Relaxed structures from a DFT study of an As dangling bond (backed by one As, one Ga and one In) near the interface of Al2O3 on As-terminated In0.5Ga0.5As(001)

They can include metastable forms and reference structures, such as a clean host or a free molecule. Learned potentials proposed many of the starting structures, and made any amorphous part.

A reaction's end (Al58As56Ga24H4In24O81), relaxed in r2SCAN:
247
Lattice="11.849 0 0 0 11.7451 0 -0.5169 -0.4714 31.2563" pbc="T T T"
As 7.992 2.152 0.167
As 4.183 4.759 0.224
As 8.25 7.784 0.245
H 5.327 5.758 0.313
As 1.015 0.851 0.39
As 10.778 4.979 0.417
As 0.806 6.638 0.513
As 10.952 10.986 0.596
As 3.56 9.37 0.653
In 5.992 8.669 1.343
Ga 8.789 0.243 1.721
In 5.804 3.002 1.676
In 11.771 2.956 1.746
Ga 8.967 6.03 1.754
Ga 2.779 11.397 1.772
Ga 2.748 5.845 1.934
In 11.75 8.736 1.85
As 4.191 1.362 3.017
As 7.456 10.251 2.989
As 7.475 4.462 3.121
As 4.336 7.312 3.172
As 10.172 1.545 3.283
As 1.553 4.239 3.337
As 10.174 7.371 3.414
As 1.48 10.127 3.418
In 5.858 -0.06 4.526
In 11.713 -0.049 4.741
Ga 2.947 2.788 4.701
Ga 8.742 2.973 4.687
In -0.061 5.798 4.744
In 5.812 5.797 4.684
Ga 2.975 8.693 4.732
Ga 8.746 8.865 4.685
As 7.392 1.419 6.09
As 7.394 7.329 6.127
As 4.296 10.252 6.125
As 1.528 1.385 6.168
As 4.269 4.278 6.168
As 10.129 4.372 6.186
As 1.556 7.259 6.181
As 10.111 10.244 6.2
Ga 2.887 -0.093 7.62
Ga 8.745 -0.027 7.608
In -0.101 2.866 7.612
Ga 2.871 5.754 7.61
Ga 8.754 5.865 7.611
In -0.102 8.725 7.618
In 5.822 8.762 7.646
In 5.838 2.829 7.659
As 4.225 1.368 9.123
As 10.132 1.399 9.065
As 1.487 4.333 9.088
As 7.408 4.366 9.086
As 4.214 7.239 9.061
As 10.122 7.286 9.105
As 1.502 10.196 9.085
As 7.416 10.244 9.103
In -0.124 -0.081 10.538
Ga 2.841 2.856 10.546
Ga 8.783 2.882 10.517
Ga 2.838 8.671 10.532
In 5.824 -0.085 10.62
In -0.165 5.759 10.554
In 5.766 5.786 10.577
Ga 8.764 8.774 10.576
As 1.439 1.431 11.996
As 7.43 1.464 12.023
As 1.425 7.226 12
As 7.366 7.278 12.01
As 4.237 10.095 11.993
As 4.182 4.295 12.063
As 10.128 4.261 12.053
As 10.148 10.225 12.052
Ga 2.837 -0.121 13.301
Ga 8.701 5.756 13.412
Ga 8.812 0.029 13.486
Ga 2.716 5.719 13.481
In -0.137 8.692 13.515
In -0.128 2.829 13.605
In 5.839 2.881 13.561
In 5.8 8.677 13.599
As 4.175 1.282 14.785
As 1.474 10.288 14.822
As 4.047 7.157 14.934
As 10.015 7.179 14.882
As 7.461 10.309 14.89
As 1.423 4.291 15.137
As 7.354 4.46 15.06
As 10.161 1.383 15.152
Ga 8.826 8.82 16.324
Ga 2.881 8.887 16.282
In 5.66 -0.173 16.36
Ga 2.809 2.56 16.398
Ga 8.721 2.964 16.471
In 11.553 5.807 16.498
In -0.062 -0.204 16.61
In 5.538 5.746 16.579
As 0.791 7.999 17.506
As 6.616 7.993 17.51
H 8.436 0.361 17.739
As 2.138 0.624 17.782
As 7.328 1.397 17.757
As 4.568 3.543 17.76
As 10.683 9.495 17.941
As 4.709 9.632 17.867
As 9.981 4.518 18.236
H 1.129 7.723 18.958
Al 2.975 3.926 19.428
O 9.558 -0.282 19.748
O 1.369 4.633 19.741
O 6.841 5.87 19.814
Al -0.203 3.717 19.856
Al 6.885 7.815 19.908
O -0.048 1.928 19.959
Al 8.599 5.683 19.965
Al 1.537 1.038 20.076
Al 7.418 1.728 20.19
O 6.898 9.578 20.214
O 4.45 0.326 20.333
O 8.74 7.455 20.393
Al 10.36 1.013 20.499
O 9.094 2.303 20.52
Al 8.278 10.643 20.527
O 3.778 5.135 20.56
Al 5.563 10.785 20.596
O 2.701 2.482 20.657
O 6.042 2.769 20.711
Al 4.448 1.935 20.781
O 7.066 0.144 20.924
Al 5.434 5.714 20.863
Al 2.086 5.811 21.032
O 5.41 7.48 21.075
O 1.096 -0.149 21.266
O 2.587 7.492 21.393
O 11.102 3.838 21.58
O 8.694 4.926 21.593
O 0.339 6.361 21.584
Al 9.799 8.211 21.659
O -0.353 8.863 21.827
O 9.08 9.834 21.885
Al 9.292 3.294 22.012
Al 4.099 8.282 22
O 4.68 10 22.005
O 10.455 0.697 22.28
O 6.192 5.099 22.397
Al 1.034 7.826 22.37
Al 0.604 10.373 22.354
O 4.361 2.628 22.51
Al 6.13 3.3 22.465
O 1.94 4.738 22.497
O 7.746 2.514 22.636
Al 0.139 4.962 22.619
Al 2.657 3.17 22.739
Al 7.873 5.862 22.912
O 9.228 7.13 22.986
O 1.884 9.369 23.024
Al 9.687 10.804 23.224
Al 11.363 1.809 23.332
O 1.188 2.386 23.3
Al 4.733 10.94 23.569
O 5.83 0.712 23.729
O 10.056 2.967 23.666
O 4.05 7.678 23.705
O 11.364 10.672 23.814
O 8.41 -0.033 24.001
Al 7.419 1.43 23.996
O 3.473 0.475 24.123
O 1.184 7.265 24.068
O 7.032 7.007 24.237
O 6.064 3.116 24.313
O 11.396 5.136 24.304
Al 4.578 1.905 24.427
O 8.26 4.81 24.366
O 6.071 9.974 24.368
O 9.002 9.386 24.543
O 3.159 3.249 24.619
Al 8.758 7.662 24.633
Al 2.53 8.523 24.552
Al 5.33 7.133 24.78
O 3.703 9.926 24.849
Al 9.907 4.267 24.891
O -0.08 1.34 25.003
Al 7.656 10.394 24.965
Al 6.628 4.598 25.104
Al 1.474 2.336 25.209
O 5.048 5.429 25.267
Al 0.754 6.065 25.305
Al -0.184 -0.345 25.39
Al 2.963 -0.345 25.679
O 7.842 1.612 25.784
Al 3.536 4.56 25.814
O 2.402 5.836 25.934
O 9.528 6.877 25.946
Al 5.256 9.8 25.988
O 1.293 10.695 25.974
O 0.909 3.606 26.248
O 2.398 1.248 26.3
O 4.88 1.93 26.255
O 5.248 8.043 26.303
O 2.175 8.372 26.312
O 9.803 3.399 26.421
O 10.254 -0.031 26.454
Al 9.473 1.606 26.571
O 7.041 10.185 26.6
Al 6.503 2.29 26.733
O 6.778 4.049 26.745
O 0.237 6.665 26.889
O 4.356 11.067 26.882
O 11.082 9.171 27.239
Al 10.508 7.466 27.266
Al 1.066 9.461 27.326
Al 3.455 1.973 27.541
O 3.426 3.789 27.459
Al 2.063 6.907 27.479
Al 1.036 3.59 27.982
Al 5.13 7.557 28.034
Al 10.525 10.728 27.951
O 3.756 6.466 28.239
O 9.318 1.865 28.337
Al 9.627 3.644 28.261
Al 6.709 4.814 28.343
O 8.409 8.392 28.339
Al 7.624 9.925 28.265
O 6.827 1.929 28.387
O 6.528 6.543 28.381
O 0.335 11.054 28.427
O 1.767 2.048 28.65
O 11.283 4.01 28.684
O 1.609 5.21 28.722
O 1.706 8.388 28.663
O 8.963 11.052 28.678
Al 4.69 11.152 28.65
O 8.413 4.833 28.761
O 4.621 9.103 28.764
O 4.393 1.277 28.92
O 10.301 6.669 28.856
Al 3.552 4.836 28.98
O 6.479 11.087 29.028
Al 7.935 0.741 29.171
O 5.369 4.032 29.174
Al 8.387 6.809 29.157
O 2.884 10.988 29.172
Al 1.458 0.372 29.297
Al -0.182 5.615 29.434
Al 2.988 9.221 29.582
Al 5.633 2.308 29.674
H 10.252 10.052 30.429

A reaction's end (Al58As56Ga24H4In24O81), relaxed in r2SCAN:
247
Lattice="11.849 0 0 0 11.7451 0 -0.5169 -0.4714 31.2563" pbc="T T T"
As 10.935 10.938 0.105
As 7.985 2.172 0.183
As 4.165 4.747 0.217
As 7.934 7.439 0.224
H 5.297 5.751 0.34
As 0.983 0.817 0.377
As 10.722 4.917 0.417
As 0.715 6.622 0.508
H 8.848 8.573 0.643
As 3.495 9.356 0.655
In 5.859 8.736 1.532
Ga 9.038 0.128 1.592
In 5.798 2.94 1.644
In 11.781 2.911 1.732
In 11.693 8.896 1.684
Ga 2.728 11.4 1.767
Ga 2.689 5.833 1.889
Ga 8.987 5.891 1.872
As 4.169 1.346 3.007
As 7.513 10.279 2.956
As 7.422 4.403 3.154
As 4.271 7.257 3.204
As 10.17 1.519 3.265
As 1.536 4.23 3.32
As 10.191 7.436 3.325
As 1.433 10.107 3.392
In 5.861 -0.068 4.492
In 11.699 -0.061 4.725
Ga 2.929 2.778 4.69
Ga 8.732 2.927 4.676
In 5.792 5.775 4.709
In 11.761 5.82 4.681
Ga 2.922 8.685 4.724
Ga 8.73 8.84 4.659
As 7.379 1.392 6.087
As 10.117 4.376 6.139
As 7.383 7.321 6.116
As 4.282 10.242 6.089
As 1.513 1.373 6.156
As 4.243 4.258 6.173
As 1.519 7.243 6.172
As 10.092 10.226 6.181
Ga 2.88 -0.102 7.601
Ga 8.734 -0.051 7.6
In -0.117 2.872 7.582
Ga 2.845 5.744 7.603
Ga 8.744 5.849 7.592
In -0.125 8.718 7.61
In 5.803 8.758 7.626
In 5.826 2.81 7.653
As 10.123 1.395 9.042
As 4.198 7.23 9.044
As 4.212 1.352 9.116
As 1.467 4.32 9.081
As 7.397 4.353 9.072
As 10.106 7.271 9.095
As 1.492 10.187 9.067
As 7.399 10.229 9.095
In -0.134 -0.084 10.519
Ga 2.827 2.844 10.536
Ga 8.773 2.869 10.505
In 11.67 5.75 10.55
Ga 2.825 8.662 10.521
In 5.813 -0.097 10.616
In 5.754 5.777 10.561
Ga 8.748 8.759 10.567
As 1.428 1.42 11.989
As 7.42 1.454 12.016
As 10.116 4.249 12.046
As 1.415 7.217 11.993
As 7.352 7.265 12.002
As 4.224 10.085 11.987
As 10.138 10.216 12.035
As 4.172 4.285 12.05
Ga 2.826 -0.13 13.297
Ga 8.689 5.744 13.405
Ga 8.804 0.017 13.477
Ga 2.708 5.708 13.474
In -0.148 8.687 13.505
In -0.138 2.818 13.599
In 5.827 2.872 13.554
In 5.788 8.666 13.593
As 4.166 1.273 14.784
As 1.464 10.279 14.818
As 4.039 7.144 14.93
As 10.005 7.17 14.872
As 7.452 10.298 14.882
As 10.153 1.37 15.147
As 1.416 4.279 15.132
As 7.344 4.449 15.057
Ga 8.816 8.808 16.318
Ga 2.875 8.878 16.274
In 5.653 -0.184 16.357
Ga 2.801 2.548 16.402
Ga 8.714 2.953 16.468
In 11.544 5.798 16.49
In -0.068 -0.214 16.61
In 5.533 5.738 16.579
As 0.783 7.989 17.5
As 6.61 7.985 17.513
H 8.433 0.348 17.74
As 2.131 0.612 17.789
As 7.324 1.384 17.758
As 4.56 3.536 17.764
As 10.674 9.483 17.935
As 4.699 9.622 17.864
As 9.978 4.51 18.236
H 1.117 7.707 18.952
Al 2.975 3.927 19.437
O 1.369 4.633 19.749
O 9.559 -0.291 19.752
O 6.841 5.869 19.822
Al -0.202 3.712 19.857
Al 6.883 7.814 19.914
O -0.046 1.922 19.968
Al 8.6 5.681 19.968
Al 1.539 1.03 20.089
Al 7.423 1.721 20.191
O 6.897 9.578 20.218
O 4.456 0.325 20.334
O 8.74 7.452 20.406
Al 10.363 1.002 20.505
O 9.099 2.294 20.521
Al 8.282 10.637 20.538
O 3.779 5.134 20.57
Al 5.569 10.787 20.61
O 2.703 2.479 20.666
O 6.05 2.765 20.713
Al 4.453 1.935 20.782
O 7.071 0.142 20.934
Al 5.436 5.713 20.875
Al 2.084 5.812 21.042
O 5.41 7.48 21.085
O 1.104 -0.152 21.286
O 2.586 7.493 21.405
O 11.1 3.843 21.577
O 8.7 4.924 21.596
O 0.337 6.364 21.593
Al 9.801 8.209 21.67
O -0.355 8.866 21.85
O 9.077 9.828 21.897
Al 9.299 3.289 22.009
Al 4.099 8.283 22.009
O 4.683 10.001 22.014
O 10.462 0.678 22.282
O 6.202 5.095 22.405
Al 1.034 7.825 22.388
Al 0.6 10.377 22.381
O 4.367 2.628 22.511
Al 6.138 3.295 22.466
O 1.934 4.733 22.501
O 7.755 2.513 22.64
Al 0.134 4.962 22.622
Al 2.657 3.165 22.736
Al 7.888 5.86 22.918
O 9.238 7.13 23.003
O 1.879 9.366 23.044
Al 9.684 10.786 23.249
Al 11.37 1.782 23.341
O 1.19 2.378 23.304
Al 4.739 10.94 23.58
O 5.838 0.713 23.735
O 10.065 2.948 23.66
O 4.051 7.681 23.713
O 11.362 10.68 23.846
O 8.415 -0.033 24.017
Al 7.43 1.431 24.004
O 3.48 0.477 24.125
O 1.188 7.251 24.084
O 7.037 7 24.242
O 6.076 3.114 24.314
O 11.391 5.129 24.312
Al 4.582 1.907 24.424
O 8.281 4.809 24.373
O 6.074 9.978 24.383
O 3.165 3.255 24.615
Al 8.752 7.67 24.644
Al 2.529 8.524 24.567
O 8.995 9.393 24.553
Al 5.334 7.136 24.782
Al 9.918 4.229 24.891
O 3.706 9.93 24.858
O -0.078 1.345 25.02
Al 7.653 10.404 24.991
Al 6.639 4.604 25.091
Al 1.474 2.346 25.211
O 5.06 5.43 25.262
Al 0.777 6.029 25.313
Al -0.188 -0.338 25.433
Al 2.962 -0.336 25.682
O 7.857 1.607 25.796
Al 3.552 4.563 25.81
O 2.433 5.852 25.938
O 9.495 6.934 25.998
Al 5.248 9.805 26.001
O 1.302 10.699 25.976
O 0.923 3.641 26.239
O 2.399 1.263 26.299
O 4.881 1.934 26.251
O 5.252 8.044 26.305
O 2.174 8.385 26.325
O 9.817 3.389 26.435
O 10.285 -0.026 26.525
Al 9.479 1.592 26.617
O 7.023 10.184 26.621
Al 6.507 2.289 26.722
O 6.788 4.047 26.729
O 0.255 6.65 26.894
O 4.346 11.075 26.894
Al 10.56 7.476 27.257
O 11.09 9.182 27.297
Al 1.077 9.492 27.356
Al 3.457 1.99 27.539
O 3.441 3.802 27.457
Al 2.092 6.924 27.48
Al 1.051 3.612 27.98
Al 5.154 7.565 28.035
Al 10.539 10.729 28.072
O 3.781 6.476 28.244
Al 9.645 3.662 28.276
Al 6.715 4.797 28.32
Al 7.578 9.975 28.303
O 9.327 1.898 28.378
O 6.831 1.956 28.379
O 6.546 6.527 28.359
O 0.391 11.067 28.422
O 8.309 8.443 28.508
O 1.776 2.071 28.646
O 8.913 11.109 28.636
O 11.3 4.049 28.685
O 1.631 5.235 28.712
O 1.728 8.394 28.673
Al 4.683 11.191 28.661
O 8.417 4.85 28.753
O 10.287 6.693 28.844
O 4.642 9.103 28.772
O 4.393 1.31 28.92
Al 3.568 4.848 28.98
Al 8.38 6.795 29.1
O 6.446 11.133 29.062
Al 7.936 0.785 29.192
O 5.379 4.053 29.183
O 2.911 11.001 29.209
Al 1.481 0.395 29.326
Al -0.151 5.661 29.406
Al 3.014 9.226 29.589
Al 5.647 2.325 29.678

A reaction's end (Al58As56Ga24H4In24O81), relaxed in r2SCAN:
247
Lattice="11.849 0 0 0 11.7451 0 -0.5169 -0.4714 31.2563" pbc="T T T"
H 6.681 0.613 0.095
As 0.978 0.722 0.231
As 7.54 1.863 0.168
As 4.125 4.729 0.204
As 8.219 7.779 0.281
As 9.726 9.79 0.313
As 10.661 4.812 0.432
H 5.216 5.776 0.375
As 0.653 6.507 0.527
As 3.545 9.355 0.632
In 5.874 8.654 1.518
In 0 2.725 1.575
Ga 2.688 11.448 1.622
In 5.678 3.066 1.817
In 11.597 8.69 1.829
Ga 2.616 5.711 1.91
Ga 9.048 5.965 1.886
Ga 9.004 11.143 2.187
As 4.143 1.287 3.049
As 10.117 1.347 3.156
As 7.453 4.439 3.175
As 4.211 7.174 3.179
As 1.448 4.082 3.322
As 1.413 10.093 3.29
As 7.243 9.992 3.368
As 10.193 7.285 3.547
Ga 8.706 2.791 4.634
Ga 2.876 2.691 4.711
In 5.731 5.72 4.727
Ga 2.831 8.617 4.676
In 5.699 11.65 4.681
In 11.663 11.589 4.718
In 11.754 5.622 4.792
Ga 8.679 8.632 4.889
As 7.352 1.333 6.131
As 1.461 1.274 6.181
As 4.197 4.179 6.19
As 10.057 4.206 6.186
As 1.49 7.161 6.186
As 4.147 10.128 6.159
As 10.078 10.146 6.236
As 7.298 7.154 6.266
In 11.699 2.755 7.633
Ga 2.821 5.679 7.626
In 11.702 8.625 7.647
Ga 8.711 11.621 7.639
In 5.784 2.748 7.684
Ga 8.702 5.691 7.667
In 5.73 8.689 7.686
Ga 2.794 11.551 7.661
As 4.167 1.274 9.133
As 10.086 1.308 9.101
As 1.435 4.247 9.095
As 7.349 4.248 9.15
As 4.149 7.152 9.101
As 10.07 7.174 9.116
As 1.435 10.096 9.134
As 7.357 10.162 9.118
In 5.778 -0.157 10.64
Ga 2.798 2.779 10.554
Ga 8.745 2.784 10.56
In 5.72 5.714 10.608
In 11.649 5.677 10.575
Ga 2.788 8.59 10.575
Ga 8.714 8.682 10.579
In -0.173 11.583 10.575
As 1.401 1.361 12.012
As 1.38 7.146 12.033
As 7.322 7.208 12.03
As 4.196 10.025 12.019
As 7.386 1.382 12.054
As 4.137 4.218 12.08
As 10.093 4.184 12.075
As 10.092 10.142 12.065
Ga 2.805 -0.178 13.32
Ga 8.673 5.693 13.421
Ga 8.779 -0.042 13.504
Ga 2.687 5.648 13.505
In -0.175 8.635 13.528
In -0.15 2.766 13.625
In 5.809 2.825 13.577
In 5.767 8.618 13.623
As 4.147 1.231 14.8
As 1.434 10.237 14.835
As 9.979 7.127 14.887
As 7.429 10.256 14.908
As 4.016 7.094 14.953
As 7.328 4.408 15.07
As 10.138 1.322 15.166
As 1.401 4.229 15.16
Ga 2.856 8.843 16.284
Ga 8.795 8.766 16.331
In 5.635 -0.216 16.375
Ga 2.789 2.501 16.422
Ga 8.706 2.918 16.473
In 11.536 5.771 16.49
In -0.083 -0.25 16.638
In 5.528 5.702 16.597
As 0.764 7.957 17.514
As 6.585 7.966 17.51
H 8.422 0.318 17.742
As 2.129 0.567 17.799
As 7.318 1.359 17.766
As 4.562 3.494 17.774
As 10.652 9.445 17.948
As 4.67 9.595 17.87
As 9.975 4.511 18.236
H 1.093 7.667 18.965
Al 2.995 3.974 19.429
O 9.608 -0.234 19.729
O 1.393 4.685 19.732
Al -0.178 3.765 19.849
O 6.868 5.908 19.816
Al 6.912 7.86 19.9
O -0.01 1.979 19.951
Al 8.623 5.722 19.954
Al 1.567 1.078 20.079
Al 7.463 1.762 20.188
O 6.937 9.634 20.17
O 4.522 0.387 20.297
O 8.764 7.496 20.387
Al 10.399 1.062 20.486
O 9.133 2.348 20.51
O 3.809 5.189 20.541
Al 8.328 10.685 20.503
Al 5.621 10.846 20.598
Al 4.498 2.003 20.731
O 2.731 2.525 20.65
O 6.103 2.824 20.694
O 7.126 0.184 20.942
Al 5.464 5.767 20.866
Al 2.116 5.868 21.02
O 5.446 7.535 21.075
O 1.129 -0.091 21.281
O 2.621 7.546 21.381
O 11.138 3.887 21.575
O 8.735 4.972 21.582
O 0.373 6.414 21.581
Al 9.839 8.26 21.642
O -0.316 8.918 21.827
O 9.119 9.883 21.867
Al 9.333 3.342 22.003
Al 4.129 8.345 21.986
O 4.725 10.061 21.987
O 10.489 0.749 22.266
Al 6.178 3.349 22.448
O 6.235 5.152 22.395
Al 1.071 7.879 22.366
Al 0.642 10.425 22.361
O 4.41 2.686 22.477
O 1.979 4.789 22.478
O 7.792 2.566 22.629
Al 0.179 5.011 22.613
Al 2.7 3.217 22.708
Al 7.924 5.915 22.896
O 9.276 7.18 22.972
O 1.929 9.422 23.009
Al 9.731 10.859 23.206
Al 11.402 1.858 23.317
O 1.224 2.445 23.279
Al 4.787 11.001 23.55
O 5.885 0.77 23.725
O 10.097 3.018 23.661
O 4.088 7.74 23.689
O 11.402 10.739 23.813
O 8.466 0.027 24
Al 7.474 1.488 23.993
O 3.525 0.536 24.082
O 1.218 7.33 24.068
O 7.08 7.055 24.228
O 6.11 3.181 24.298
O 11.436 5.194 24.299
O 6.126 10.023 24.339
Al 4.624 1.968 24.4
O 8.314 4.869 24.354
Al 2.571 8.591 24.542
O 9.053 9.439 24.514
O 3.202 3.317 24.586
Al 8.809 7.717 24.618
Al 5.374 7.202 24.757
O 3.758 9.988 24.818
Al 9.953 4.315 24.886
Al 7.708 10.445 24.938
O -0.042 1.411 24.991
Al 6.667 4.679 25.065
Al 1.508 2.41 25.181
O 5.085 5.5 25.233
Al 0.793 6.123 25.305
Al -0.14 -0.274 25.391
Al 3.01 -0.28 25.637
O 7.896 1.688 25.782
Al 3.577 4.634 25.776
O 2.451 5.916 25.919
O 9.581 6.958 25.944
O 1.35 10.753 25.92
Al 5.311 9.86 25.961
O 2.441 1.316 26.246
O 4.923 2.001 26.224
O 0.957 3.691 26.223
O 5.306 8.103 26.287
O 2.234 8.455 26.303
O 9.852 3.472 26.436
O 10.318 0.056 26.479
Al 9.522 1.681 26.585
O 7.105 10.236 26.57
Al 6.542 2.382 26.7
O 6.814 4.145 26.715
O 4.409 11.131 26.839
O 0.287 6.737 26.893
Al 10.563 7.563 27.255
O 11.144 9.261 27.255
Al 1.136 9.568 27.33
O 3.488 3.873 27.421
Al 3.476 2.055 27.491
Al 2.129 7 27.456
Al 1.084 3.664 27.96
Al 5.192 7.636 28.022
Al 10.622 10.826 27.991
O 3.819 6.545 28.225
Al 7.708 10.005 28.233
Al 9.677 3.73 28.281
Al 6.745 4.891 28.314
O 8.458 8.456 28.31
O 9.348 1.952 28.361
O 6.874 2.065 28.368
O 6.585 6.623 28.415
O 0.464 11.142 28.366
O 1.836 2.139 28.591
Al 4.742 11.232 28.6
O 11.339 4.102 28.682
O 1.67 5.295 28.695
O 1.776 8.462 28.651
O 9.033 11.139 28.681
O 4.427 1.353 28.844
O 8.447 4.923 28.756
O 10.349 6.745 28.842
O 4.705 9.18 28.752
Al 3.595 4.91 28.948
O 6.548 11.191 28.94
Al 7.962 0.82 29.116
Al 8.45 6.879 29.113
O 5.398 4.145 29.17
O 2.977 11.048 29.164
Al 1.557 0.47 29.333
Al -0.091 5.72 29.376
Al 5.619 2.403 29.614
Al 3.067 9.288 29.574

A reaction's end (Al58As56Ga24H4In24O81), relaxed in r2SCAN:
247
Lattice="11.849 0 0 0 11.7451 0 -0.5169 -0.4714 31.2563" pbc="T T T"
As 0.948 0.746 0.23
As 7.925 2.039 0.238
As 4.138 4.73 0.199
As 0.658 6.254 0.191
As 8.171 7.844 0.237
As 9.675 9.856 0.234
As 10.563 4.697 0.29
H 5.234 5.767 0.391
H 11.814 7.563 0.552
As 3.465 9.369 0.675
In 5.812 8.729 1.543
In 11.776 2.734 1.578
Ga 2.675 11.51 1.612
In 5.749 2.957 1.667
Ga 8.632 11.61 1.716
Ga 9.026 5.964 1.766
Ga 2.608 5.749 1.877
In 11.337 9.143 2.095
As 4.125 1.339 3.015
As 10.062 1.376 3.116
As 7.407 4.455 3.083
As 4.171 7.213 3.174
As 7.259 10.169 3.211
As 1.403 4.141 3.266
As 1.437 10.221 3.365
As 10.149 7.283 3.463
In 5.671 -0.068 4.629
Ga 8.687 2.856 4.56
In 11.597 -0.045 4.732
Ga 2.852 2.76 4.658
In 5.714 5.728 4.671
Ga 2.808 8.643 4.696
Ga 8.637 8.733 4.75
In 11.739 5.673 4.767
As 7.326 1.383 6.073
As 10.024 4.261 6.141
As 4.13 10.177 6.141
As 1.44 1.359 6.158
As 4.172 4.223 6.16
As 1.452 7.203 6.184
As 7.276 7.233 6.163
As 10.034 10.181 6.186
Ga 8.67 -0.079 7.59
In 5.764 2.781 7.645
In 11.665 2.823 7.613
Ga 2.8 5.715 7.608
Ga 8.669 5.764 7.6
In 5.717 8.723 7.647
In 11.656 8.679 7.625
Ga 2.766 11.607 7.631
As 4.146 1.318 9.108
As 10.057 1.344 9.061
As 1.412 4.293 9.083
As 7.326 4.303 9.097
As 4.133 7.192 9.072
As 10.035 7.215 9.087
As 1.407 10.144 9.101
As 7.334 10.201 9.088
In 11.648 -0.119 10.55
Ga 2.776 2.816 10.536
Ga 8.717 2.828 10.518
Ga 2.764 8.631 10.543
In 5.753 -0.122 10.613
In 5.7 5.747 10.582
In 11.618 5.723 10.555
Ga 8.687 8.721 10.558
As 1.381 1.393 11.993
As 7.365 1.418 12.025
As 10.069 4.216 12.049
As 1.36 7.185 12.011
As 7.302 7.238 12.011
As 4.174 10.059 11.995
As 10.073 10.174 12.046
As 4.12 4.251 12.062
Ga 2.784 -0.149 13.306
Ga 8.653 5.72 13.407
Ga 8.755 -0.011 13.484
Ga 2.666 5.681 13.485
In -0.195 8.665 13.516
In -0.173 2.799 13.605
In 5.79 2.851 13.563
In 5.744 8.648 13.602
As 4.131 1.254 14.792
As 1.421 10.261 14.824
As 3.999 7.12 14.938
As 9.964 7.146 14.879
As 7.408 10.28 14.893
As 10.122 1.346 15.147
As 1.381 4.257 15.144
As 7.315 4.429 15.061
Ga 8.775 8.787 16.319
Ga 2.841 8.864 16.278
In 5.617 -0.197 16.372
Ga 2.773 2.529 16.412
Ga 8.695 2.935 16.468
In 11.516 5.789 16.494
In -0.098 -0.226 16.624
In 5.511 5.726 16.582
As 0.747 7.98 17.508
As 6.576 7.977 17.515
H 8.414 0.33 17.729
As 2.112 0.593 17.791
As 7.312 1.372 17.765
As 4.544 3.523 17.765
As 10.633 9.47 17.934
As 4.661 9.607 17.868
As 9.981 4.509 18.256
H 1.076 7.696 18.96
Al 2.991 3.972 19.446
O 9.594 -0.231 19.738
O 1.389 4.68 19.771
O 6.861 5.902 19.832
Al -0.18 3.761 19.889
Al 6.902 7.847 19.91
O -0.007 1.973 19.98
Al 8.618 5.71 19.973
Al 1.57 1.069 20.088
Al 7.468 1.752 20.191
O 6.928 9.62 20.19
O 4.51 0.366 20.309
O 8.763 7.487 20.387
Al 10.399 1.054 20.5
O 9.137 2.342 20.528
Al 8.322 10.674 20.511
O 3.805 5.173 20.572
Al 5.613 10.829 20.616
Al 4.498 1.982 20.744
O 2.739 2.515 20.653
O 6.103 2.807 20.701
O 7.118 0.174 20.944
Al 5.459 5.754 20.886
Al 2.109 5.847 21.064
O 5.433 7.522 21.092
O 1.146 -0.115 21.284
O 2.603 7.524 21.425
O 11.146 3.872 21.623
O 8.729 4.955 21.601
O 0.365 6.382 21.648
Al 9.84 8.246 21.641
O -0.311 8.896 21.833
O 9.126 9.873 21.867
Al 9.337 3.328 22.029
Al 4.116 8.324 22.014
O 4.716 10.04 22.007
O 10.503 0.735 22.278
O 6.23 5.131 22.411
Al 1.05 7.851 22.422
Al 0.653 10.402 22.364
O 4.417 2.655 22.487
Al 6.178 3.328 22.457
O 1.995 4.779 22.527
O 7.796 2.552 22.646
Al 2.718 3.204 22.731
Al 0.192 4.981 22.688
Al 7.917 5.894 22.919
O 9.277 7.16 22.965
O 1.927 9.393 23.041
Al 9.741 10.852 23.206
Al 11.42 1.845 23.33
O 1.241 2.436 23.284
Al 4.787 10.972 23.571
O 5.894 0.736 23.731
O 10.102 2.993 23.693
O 4.077 7.711 23.719
O 11.409 10.709 23.816
O 8.471 0.016 23.996
Al 7.475 1.475 24.011
O 3.532 0.499 24.115
O 1.156 7.335 24.15
O 7.087 7.061 24.224
O 6.112 3.142 24.307
Al 4.641 1.925 24.425
O 8.302 4.854 24.389
O 11.435 5.167 24.378
O 6.127 9.997 24.355
O 9.059 9.436 24.511
O 3.23 3.274 24.605
Al 8.82 7.715 24.596
Al 2.56 8.569 24.576
Al 5.384 7.178 24.77
Al 9.941 4.28 24.927
O 3.764 9.95 24.856
Al 7.712 10.438 24.933
O 0.012 1.361 24.981
Al 6.656 4.623 25.099
Al 1.551 2.354 25.195
O 5.087 5.476 25.247
Al -0.118 -0.313 25.394
Al 0.73 6.145 25.419
Al 3.027 -0.32 25.678
O 7.91 1.65 25.802
Al 3.563 4.61 25.788
O 2.421 5.888 25.947
O 9.647 6.987 25.906
O 1.364 10.703 25.94
Al 5.327 9.833 25.982
O 4.968 1.911 26.241
O 1.01 3.621 26.245
O 2.477 1.273 26.289
O 5.328 8.077 26.31
O 2.216 8.397 26.335
O 10.359 0.058 26.497
O 9.837 3.446 26.472
Al 9.528 1.664 26.624
O 7.127 10.221 26.574
O 6.798 4.084 26.744
Al 6.567 2.313 26.753
O 4.423 11.075 26.889
O 0.26 6.653 27.126
O 11.153 9.28 27.291
O 3.581 3.819 27.41
Al 10.282 7.727 27.352
Al 1.147 9.527 27.367
Al 3.548 2.003 27.518
Al 2.213 6.962 27.496
Al 1.134 3.588 27.975
Al 5.222 7.609 28.044
Al 10.681 10.868 28.021
O 3.881 6.493 28.232
O 8.565 8.398 28.159
Al 7.766 9.975 28.215
Al 6.757 4.843 28.335
O 9.41 1.901 28.402
O 6.93 1.985 28.408
Al 9.7 3.684 28.367
O 6.623 6.596 28.414
O 0.529 11.12 28.394
O 1.911 2.103 28.634
O -0.469 4.114 28.597
O 1.777 5.218 28.637
O 1.82 8.423 28.683
O 9.077 11.094 28.694
Al 4.791 11.187 28.65
O 8.449 4.888 28.764
O 10.263 6.745 28.848
O 4.725 9.129 28.802
O 4.502 1.312 28.889
Al 3.646 4.844 28.946
Al -0.029 5.837 28.902
O 6.593 11.102 28.99
Al 8.426 6.832 29.129
Al 8.01 0.764 29.214
O 5.444 4.077 29.214
O 3.027 11.024 29.222
Al 1.612 0.444 29.375
Al 3.09 9.265 29.622
Al 5.717 2.332 29.694
